Relaxed structures: MgCd4S5

In MgCd4S5, a fraction x of the S atoms was replaced by Se. Every composition used one cell of 10 atoms with 5 of these sites, and the atoms and the lattice relaxed.

MgCd4S5 (I-4), relaxed in HSE06 (our DFT code):
{"group": "I-4", "cell": {"a": 9.232, "c": 5.84}, "sites": [["Cd", "8g", 0.1007, 0.2981, 0.4995], ["Mg", "2a", 0, 0, 0], ["S", "2d", 0, 0.5, 0.75], ["S", "8g", 0.0966, 0.8052, 0.2418]]}

MgCd4S5 (I-4), relaxed in vdW-DF3-opt2 (Quantum ESPRESSO):
{"group": "I-4", "cell": {"a": 9.228, "c": 5.838}, "sites": [["Cd", "8g", 0.1006, 0.298, 0.499], ["Mg", "2a", 0, 0, 0], ["S", "2d", 0, 0.5, 0.75], ["S", "8g", 0.0965, 0.8056, 0.2412]]}

MgCd4S5 (I-4), relaxed in PBEsol+D3(BJ) (SIESTA):
{"group": "I-4", "cell": {"a": 9.116, "c": 5.766}, "sites": [["Cd", "8g", 0.1003, 0.2984, 0.4991], ["Mg", "2a", 0, 0, 0], ["S", "2d", 0, 0.5, 0.75], ["S", "8g", 0.0974, 0.8043, 0.2431]]}

MgCd4SeS4 (I-4), relaxed in PBEsol (our DFT code):
{"group": "I-4", "cell": {"a": 9.229, "c": 5.84}, "sites": [["Cd", "8g", 0.1039, 0.2934, 0.4893], ["Mg", "2a", 0, 0, 0], ["S", "8g", 0.0972, 0.8065, 0.2436], ["Se", "2d", 0, 0.5, 0.75]]}

MgCd4SeS4 (I-4), relaxed in r2SCAN (our DFT code):
{"group": "I-4", "cell": {"a": 9.299, "c": 5.883}, "sites": [["Cd", "8g", 0.1041, 0.2931, 0.4895], ["Mg", "2a", 0, 0, 0], ["S", "8g", 0.0964, 0.8076, 0.2419], ["Se", "2d", 0, 0.5, 0.75]]}

MgCd4SeS4 (I-4), relaxed in vdW-DF3-opt2 (Quantum ESPRESSO):
{"group": "I-4", "cell": {"a": 9.308, "c": 5.889}, "sites": [["Cd", "8g", 0.1039, 0.293, 0.489], ["Mg", "2a", 0, 0, 0], ["S", "8g", 0.0965, 0.8079, 0.2415], ["Se", "2d", 0, 0.5, 0.75]]}

MgCd4SeS4 (I-4), relaxed in PBEsol+D3(BJ) (SIESTA):
{"group": "I-4", "cell": {"a": 9.195, "c": 5.818}, "sites": [["Cd", "8g", 0.1039, 0.2928, 0.4876], ["Mg", "2a", 0, 0, 0], ["S", "8g", 0.0976, 0.807, 0.2434], ["Se", "2d", 0, 0.5, 0.75]]}

MgCd4Se3S2 (C2), relaxed in PBEsol (our DFT code):
{"group": "C2", "cell": {"a": 13.274, "b": 5.946, "c": 9.393, "beta": 134.93}, "sites": [["Cd", "4c", 0.0955, 0.5114, 0.3909], ["Cd", "4c", 0.2029, 0.9995, 0.8115], ["Mg", "2a", 0, 0.9786, 0], ["S", "4c", 0.1002, 0.7557, 0.9047], ["Se", "2b", 0, 0.2505, 0.5], ["Se", "4c", 0.1942, 0.2439, 0.2893]]}

MgCd4Se3S2 (C2), relaxed in r2SCAN (our DFT code):
{"group": "C2", "cell": {"a": 13.361, "b": 5.991, "c": 9.458, "beta": 134.87}, "sites": [["Cd", "4c", 0.0957, 0.5111, 0.3906], ["Cd", "4c", 0.203, 0.9995, 0.8117], ["Mg", "2a", 0, 0.9801, 0], ["S", "4c", 0.0994, 0.7572, 0.9052], ["Se", "2b", 0, 0.2503, 0.5], ["Se", "4c", 0.1937, 0.2421, 0.2881]]}

MgCd4Se3S2 (C2), relaxed in vdW-DF3-opt2 (Quantum ESPRESSO):
{"group": "C2", "cell": {"a": 13.38, "b": 5.999, "c": 9.471, "beta": 134.88}, "sites": [["Cd", "4c", 0.0957, 0.5118, 0.3905], ["Cd", "4c", 0.2031, 0.9992, 0.8116], ["Mg", "2a", 0, 0.9788, 0], ["S", "4c", 0.0995, 0.7575, 0.9055], ["Se", "2b", 0, 0.2506, 0.5], ["Se", "4c", 0.1931, 0.2417, 0.2875]]}

MgCd4Se3S2 (C2), relaxed in PBEsol+D3(BJ) (SIESTA):
{"group": "C2", "cell": {"a": 13.234, "b": 5.923, "c": 9.365, "beta": 134.92}, "sites": [["Cd", "4c", 0.0949, 0.5131, 0.3904], ["Cd", "4c", 0.2034, 0.9989, 0.8125], ["Mg", "2a", 0, 0.9774, 0], ["S", "4c", 0.1006, 0.7559, 0.9051], ["Se", "2b", 0, 0.2498, 0.5], ["Se", "4c", 0.1932, 0.2435, 0.2883]]}

MgCd4Se4S (P1), relaxed in PBEsol (our DFT code):
10
Lattice="-4.7433 4.7398 2.9991 4.7418 -4.7414 2.9994 4.7416 4.7398 -3.0017" pbc="T T T"
Se 2.876 5.647 -1.536
Cd 5.65 1.94 0.06
Cd 1.954 3.764 0.051
Se 1.842 -0.922 1.466
S 3.812 2.875 1.528
Se 0.002 4.764 1.499
Cd 2.861 1.001 2.94
Mg 4.703 4.674 2.932
Cd -0.949 2.833 3.007
Se 0.949 1.854 4.536

MgCd4Se4S (P1), relaxed in r2SCAN (our DFT code):
10
Lattice="-4.7802 4.7741 3.0195 4.7785 -4.778 3.0229 4.7748 4.7725 -3.0256" pbc="T T T"
Se 2.902 5.679 -1.56
Cd 1.968 3.788 0.048
Cd 5.693 1.955 0.06
Se 1.847 -0.925 1.466
S 3.846 2.906 1.549
Se 0 4.796 1.508
Cd 2.878 1.006 2.961
Cd -0.958 2.848 3.027
Mg 4.738 4.708 2.956
Se 0.948 1.854 4.576

MgCd4Se4S (P1), relaxed in vdW-DF3-opt2 (Quantum ESPRESSO):
10
Lattice="-4.787 4.7817 3.0247 4.7854 -4.7849 3.0273 4.7823 4.7802 -3.0298" pbc="T T T"
Se 2.911 5.688 -1.564
Cd 1.972 3.797 0.049
Cd 5.702 1.959 0.063
Se 1.847 -0.926 1.467
Se 0 4.806 1.512
S 3.851 2.912 1.553
Cd 2.881 1.008 2.963
Cd -0.957 2.852 3.034
Mg 4.744 4.712 2.957
Se 0.951 1.856 4.587

MgCd4Se4S (P1), relaxed in PBEsol+D3(BJ) (SIESTA):
10
Lattice="-4.7315 4.7271 2.9895 4.7293 -4.7291 2.9892 4.7281 4.7256 -2.9927" pbc="T T T"
Se 2.873 5.628 -1.536
Cd 5.628 1.934 0.069
Cd 1.953 3.753 0.056
Se 1.83 -0.923 1.458
S 3.8 2.867 1.523
Se -0.001 4.753 1.492
Cd 2.852 1 2.92
Mg 4.689 4.66 2.918
Cd -0.945 2.825 2.999
Se 0.949 1.846 4.525

MgCd4Se5 (I-4), relaxed in vdW-DF3-opt2 (Quantum ESPRESSO):
{"group": "I-4", "cell": {"a": 9.653, "c": 6.107}, "sites": [["Cd", "8g", 0.1003, 0.2984, 0.499], ["Mg", "2a", 0, 0, 0], ["Se", "2d", 0, 0.5, 0.75], ["Se", "8g", 0.0973, 0.8046, 0.2428]]}

MgCd4Se5 (I-4), relaxed in PBEsol+D3(BJ) (SIESTA):
{"group": "I-4", "cell": {"a": 9.544, "c": 6.035}, "sites": [["Cd", "8g", 0.1002, 0.2987, 0.4989], ["Mg", "2a", 0, 0, 0], ["Se", "2d", 0, 0.5, 0.75], ["Se", "8g", 0.0979, 0.8038, 0.2442]]}
